Relaxed structures from a DFT study of these cases:
- Ag (Fm-3m)
- pseudomorphic Ag on Re(0001)

They can include metastable forms and reference structures, such as a clean host or a free molecule. Learned potentials proposed many of the starting structures, and made any amorphous part.

A clean slab (Re8), relaxed in r2SCAN+rVV10 with the first 2 atoms held:
8
Lattice="2.7515 0 0 1.3758 2.3829 0 0 0 37.6" pbc="T T F"
Re 0 0 2
Re 2.752 1.589 4.226
Re 0 0 6.492
Re 2.752 1.589 8.672
Re 0 0 10.957
Re 2.752 1.589 13.124
Re 0 0 15.428
Re 2.752 1.589 17.518

Whole layers (AgRe8), relaxed in r2SCAN+rVV10 with the first 2 atoms held:
9
Lattice="2.7515 0 0 1.3758 2.3829 0 0 0 37.6" pbc="T T F"
Re 0 0 2
Re 2.752 1.589 4.226
Re 2.75 0.001 6.49
Re 2.748 1.591 8.671
Re 2.747 0.003 10.951
Re 2.746 1.592 13.118
Re 2.745 0.004 15.422
Re 2.745 1.592 17.522
Ag 2.746 0.003 20

Whole layers (AgRe8), relaxed in r2SCAN+rVV10 with the first 2 atoms held:
9
Lattice="2.7515 0 0 1.3758 2.3829 0 0 0 37.6" pbc="T T F"
Re 0 0 2
Re 2.752 1.589 4.226
Re 0 0 6.492
Re 2.752 1.59 8.671
Re 2.752 0.002 10.953
Re 2.751 1.591 13.121
Re 2.751 0.002 15.42
Re 2.752 1.591 17.529
Ag 1.376 0.792 20.02

A clean slab (Re8), relaxed in PBEsol with the first 2 atoms held:
8
Lattice="2.7509 0 0 1.3755 2.3824 0 0 0 37.5917" pbc="T T F"
Re 0 0 2
Re 2.751 1.588 4.225
Re 0 0 6.482
Re 2.751 1.588 8.661
Re 0 0 10.934
Re 2.751 1.588 13.101
Re 0 0 15.395
Re 2.751 1.588 17.485

Whole layers (AgRe8), relaxed in PBEsol with the first 2 atoms held:
9
Lattice="2.7509 0 0 1.3755 2.3824 0 0 0 37.5917" pbc="T T F"
Re 0 0 2
Re 2.751 1.588 4.225
Re 2.75 0.001 6.481
Re 2.749 1.589 8.662
Re 2.748 0.002 10.932
Re 2.747 1.59 13.102
Re 2.746 0.002 15.393
Re 2.746 1.591 17.495
Ag 2.744 0.004 19.936

A clean slab (Re8), relaxed in rev-vdW-DF2 with the first 2 atoms held:
8
Lattice="2.7676 0 0 1.3838 2.3968 0 0 0 37.82" pbc="T T F"
Re 0 0 2.012
Re 2.768 1.598 4.251
Re 0 0 6.521
Re 2.768 1.598 8.708
Re 0 0 10.997
Re 2.768 1.598 13.172
Re 0 0 15.481
Re 2.768 1.598 17.581

Whole layers (AgRe8), relaxed in rev-vdW-DF2 with the first 2 atoms held:
9
Lattice="2.7676 0 0 1.3838 2.3968 0 0 0 37.82" pbc="T T F"
Re 0 0 2.012
Re 2.768 1.598 4.251
Re 2.766 0.001 6.52
Re 2.764 1.6 8.708
Re 2.762 0.003 10.995
Re 2.761 1.601 13.172
Re 2.76 0.004 15.479
Re 2.76 1.602 17.589
Ag 2.76 0.004 20.072

A clean slab (Re8), relaxed in RPBE with the first 2 atoms held:
8
Lattice="2.7849 0 0 1.3924 2.4118 0 0 0 38.0565" pbc="T T F"
Re 0 0 2.024
Re 2.785 1.608 4.278
Re 0 0 6.564
Re 2.785 1.608 8.769
Re 0 0 11.076
Re 2.785 1.608 13.267
Re 0 0 15.596
Re 2.785 1.608 17.707

Whole layers (AgRe8), relaxed in RPBE with the first 2 atoms held:
9
Lattice="2.7849 0 0 1.3924 2.4118 0 0 0 38.0565" pbc="T T F"
Re 0 0 2.024
Re 2.785 1.608 4.278
Re 2.784 0.001 6.564
Re 2.783 1.609 8.77
Re 2.782 0.001 11.075
Re 2.782 1.609 13.267
Re 2.782 0.002 15.596
Re 2.782 1.61 17.717
Ag 2.783 0.001 20.263

Whole layers (Ag2Re8), relaxed in r2SCAN+rVV10 with the first 2 atoms held:
10
Lattice="2.7515 0 0 1.3758 2.3829 0 0 0 37.6" pbc="T T F"
Re 0 0 2
Re 2.752 1.589 4.226
Re 1.377 2.382 6.491
Re 2.753 1.587 8.669
Re 1.378 2.38 10.953
Re 2.754 1.585 13.118
Re 1.38 2.377 15.431
Re 2.756 1.582 17.535
Ag 1.383 2.372 19.982
Ag 1.387 0.779 22.412

Whole layers (Ag2Re8), relaxed in r2SCAN+rVV10 with the first 2 atoms held:
10
Lattice="2.7515 0 0 1.3758 2.3829 0 0 0 37.6" pbc="T T F"
Re 0 0 2
Re 2.752 1.589 4.226
Re 1.378 2.382 6.491
Re 2.755 1.587 8.67
Re 1.382 2.381 10.952
Re 2.759 1.586 13.118
Re 1.386 2.378 15.43
Re 2.763 1.583 17.535
Ag 1.396 2.372 19.986
Ag 2.782 1.569 22.422

Whole layers (Ag2Re8), relaxed in PBEsol with the first 2 atoms held:
10
Lattice="2.7509 0 0 1.3755 2.3824 0 0 0 37.5917" pbc="T T F"
Re 0 0 2
Re 2.751 1.588 4.225
Re 1.377 2.381 6.481
Re 2.753 1.585 8.659
Re 1.379 2.377 10.93
Re 2.755 1.581 13.098
Re 1.382 2.373 15.397
Re 2.758 1.576 17.505
Ag 1.391 2.358 19.924
Ag 1.398 0.758 22.327

Whole layers (Ag2Re8), relaxed in rev-vdW-DF2 with the first 2 atoms held:
10
Lattice="2.7676 0 0 1.3838 2.3968 0 0 0 37.82" pbc="T T F"
Re 0 0 2.012
Re 2.768 1.598 4.251
Re 1.384 2.396 6.521
Re 2.769 1.596 8.707
Re 1.385 2.394 10.995
Re 2.77 1.594 13.17
Re 1.387 2.392 15.485
Re 2.771 1.592 17.601
Ag 1.393 2.383 20.056
Ag 1.398 0.777 22.512

Whole layers (Ag2Re8), relaxed in RPBE with the first 2 atoms held:
10
Lattice="2.7849 0 0 1.3924 2.4118 0 0 0 38.0565" pbc="T T F"
Re 0 0 2.024
Re 2.785 1.608 4.278
Re 1.395 2.409 6.564
Re 2.789 1.603 8.768
Re 1.399 2.404 11.073
Re 2.793 1.598 13.265
Re 1.403 2.399 15.6
Re 2.797 1.593 17.727
Ag 1.412 2.386 20.239
Ag 1.42 0.766 22.792

Whole layers (Ag3Re8), relaxed in r2SCAN+rVV10 with the first 2 atoms held:
11
Lattice="2.7515 0 0 1.3758 2.3829 0 0 0 37.6" pbc="T T F"
Re 0 0 2
Re 2.752 1.589 4.226
Re 0.003 0 6.491
Re 2.756 1.589 8.668
Re 0.007 0 10.954
Re 2.76 1.589 13.117
Re 0.011 0 15.435
Re 2.764 1.589 17.537
Ag 0.02 0.001 19.987
Ag 1.407 0.795 22.41
Ag 2.785 1.595 24.863

Whole layers (Ag3Re8), relaxed in r2SCAN+rVV10 with the first 2 atoms held:
11
Lattice="2.7515 0 0 1.3758 2.3829 0 0 0 37.6" pbc="T T F"
Re 0 0 2
Re 2.752 1.589 4.226
Re 2.751 0.003 6.492
Re 2.751 1.592 8.669
Re 2.751 0.006 10.955
Re 2.751 1.595 13.119
Re 2.75 0.009 15.437
Re 2.75 1.599 17.54
Ag 2.747 0.012 19.992
Ag 1.363 0.82 22.42
Ag 2.735 0.032 24.877

Whole layers (Ag3Re8), relaxed in PBEsol with the first 2 atoms held:
11
Lattice="2.7509 0 0 1.3755 2.3824 0 0 0 37.5917" pbc="T T F"
Re 0 0 2
Re 2.751 1.588 4.225
Re 1.375 2.379 6.481
Re 2.75 1.584 8.658
Re 1.375 2.375 10.932
Re 2.75 1.579 13.098
Re 1.374 2.37 15.402
Re 2.749 1.575 17.508
Ag 1.373 2.362 19.93
Ag 1.376 0.764 22.334
Ag 2.754 1.556 24.755

Whole layers (Ag3Re8), relaxed in rev-vdW-DF2 with the first 2 atoms held:
11
Lattice="2.7676 0 0 1.3838 2.3968 0 0 0 37.82" pbc="T T F"
Re 0 0 2.012
Re 2.768 1.598 4.251
Re 0.002 0.003 6.522
Re 2.771 1.602 8.706
Re 0.005 0.007 10.996
Re 2.773 1.606 13.169
Re 0.007 0.011 15.489
Re 2.775 1.61 17.603
Ag 0.012 0.019 20.061
Ag 1.408 0.831 22.508
Ag 2.795 1.635 24.984

Whole layers (Ag3Re8), relaxed in RPBE with the first 2 atoms held:
11
Lattice="2.7849 0 0 1.3924 2.4118 0 0 0 38.0565" pbc="T T F"
Re 0 0 2.024
Re 2.785 1.608 4.278
Re 0.003 0.001 6.565
Re 2.79 1.61 8.767
Re 0.008 0.003 11.075
Re 2.795 1.611 13.264
Re 0.014 0.004 15.605
Re 2.8 1.612 17.73
Ag 0.025 0.005 20.245
Ag 1.437 0.819 22.774
Ag 2.832 1.636 25.353

Whole layers (AgRe8), relaxed in r2SCAN+rVV10 with the first 2 atoms held:
9
Lattice="2.7515 0 0 1.3758 2.3829 0 0 0 37.6" pbc="T T F"
Re 0 0 2
Re 2.752 1.589 4.226
Re 2.751 0 6.463
Re 2.751 1.589 8.705
Re 2.751 0.001 10.898
Re 2.75 1.589 13.206
Re 2.75 0.001 15.321
Ag 2.752 1.589 17.768
Re 1.377 2.382 20.162

Whole layers (AgRe8), relaxed in r2SCAN+rVV10 with the first 2 atoms held:
9
Lattice="2.7515 0 0 1.3758 2.3829 0 0 0 37.6" pbc="T T F"
Re 0 0 2
Re 2.752 1.589 4.226
Re 2.752 0.001 6.464
Re 2.752 1.59 8.704
Re 2.752 0.002 10.899
Re 2.752 1.59 13.202
Re 2.752 0.002 15.32
Ag 2.752 1.59 17.755
Re 1.376 0.795 20.139

Whole layers (AgRe8), relaxed in PBEsol with the first 2 atoms held:
9
Lattice="2.7509 0 0 1.3755 2.3824 0 0 0 37.5917" pbc="T T F"
Re 0 0 2
Re 2.751 1.588 4.225
Re 1.375 2.381 6.458
Re 2.751 1.586 8.687
Re 1.375 2.379 10.883
Re 2.751 1.584 13.171
Re 1.375 2.377 15.293
Ag 2.751 1.583 17.709
Re 1.375 0.788 20.07

Whole layers (AgRe8), relaxed in rev-vdW-DF2 with the first 2 atoms held:
9
Lattice="2.7676 0 0 1.3838 2.3968 0 0 0 37.82" pbc="T T F"
Re 0 0 2.012
Re 2.768 1.598 4.251
Re 1.384 2.395 6.495
Re 2.768 1.594 8.736
Re 1.384 2.391 10.941
Re 2.768 1.591 13.245
Re 1.384 2.389 15.375
Ag 2.768 1.589 17.822
Re 1.384 0.789 20.214

Whole layers (AgRe8), relaxed in RPBE with the first 2 atoms held:
9
Lattice="2.7849 0 0 1.3924 2.4118 0 0 0 38.0565" pbc="T T F"
Re 0 0 2.024
Re 2.785 1.608 4.278
Re 1.392 2.41 6.538
Re 2.785 1.604 8.801
Re 1.392 2.405 11.021
Re 2.785 1.6 13.348
Re 1.392 2.404 15.488
Ag 2.785 1.599 17.992
Re 1.392 0.793 20.425
